Orthorhombic Sc3CuZnCd2Si2 from first principles

This crystal was modelled from Sc3CuZn3Si2 (P-62m; itself a constructed crystal) by replacing 66.7% of the Zn by Cd in an ordered pattern.

We optimised the atoms and lattice with plane-wave r2SCAN in VASP, keeping the symmetry. We then ran WC (GPAW) on the result. For comparison we relaxed it with PBEsol (VASP) and the machine-learned potential SevenNet-l3i5.

Computing times, on virtual CPUs of a shared Intel Xeon server
Method | k-points | One run
r2SCAN (VASP) | 6×6×8 | not given
PBEsol (VASP) | 6×6×8 | not given
WC (GPAW) | 6×6×8 | 97 s on 8 CPUs
MS2 (GPAW) | 6×6×8 | 4.3 min on 8 CPUs
SevenNet-l3i5 | n/a | under 1 s on 1 CPU
One run is the wall time to compute the 9-atom cell from scratch, at fixed geometry with those k-points, plus any analysis of its bands, orbitals and charges, which differs between methods.

Optical values are for the mean permittivity over polarisations, from direct transitions, broadened by 0.1 eV or more, and lack excitons, local fields and phonons. They have a k-mesh of their own (8×8×12), which can leave them a few per cent off. Free electrons have Gaussian fillings of 0.2 eV here, and an assumed damping of 0.1 eV. In tests on known metals, the reflectance of orange or red light was typically 5 points off, but up to 30 in coloured ones such as copper and gold. In tests on known crystals, the index and extinction at 193 nm were typically 0.1 off, and at times 0.6. The density of states is a broadened average over interpolated bands, and can be 20% or more from the value at the Fermi level itself.

The crystal is orthorhombic (Amm2). Its primitive cell in fractional coordinates:
a, b, c = 6.685, 6.768, 4.079 Å; α, β, γ = 90°, 90°, 119.59°
Si 0.6523 0.3223 0.5
Si 0.3301 0.6777 0.5
Sc 0.9984 0.5808 0
Sc 0.5703 0 0
Sc 0.4176 0.4192 0
Cu 0.0221 0 0
Cd 0.0036 0.2454 0.5
Cd 0.7582 0.7546 0.5
Zn 0.2474 0 0.5

Property | Method and value
Formation energy (eV/atom) | r2SCAN gives −0.519, PBEsol gives −0.527, SevenNet-l3i5 gives −0.495
Volume per atom (Å³) | r2SCAN gives 17.83, PBEsol gives 17.35, SevenNet-l3i5 gives 18.24
Reflectance at 589 nm (%) | r2SCAN gives 53.0, PBEsol gives 55.4
Refractive index at 589 nm | r2SCAN gives 4.03, PBEsol gives 3.76
Extinction coefficient at 193 nm | r2SCAN gives 2.42, PBEsol gives 2.33
Bulk modulus (GPa) | SevenNet-l3i5 gives 93
Density of states within 0.4 eV of E_F (states/eV per atom) | r2SCAN gives 0.33, PBEsol gives 0.37, WC gives 0.38

It has no band gap in r2SCAN, and the states at the Fermi level are mainly Sc d.

At 0 K, SevenNet-l3i5 finds no imaginary vibration in a supercell of 72 atoms. Its r2SCAN energy of mixing from Sc3CuZn3Si2 and Sc3CuCd3Si2 in the P-62m structure is +4 meV/atom.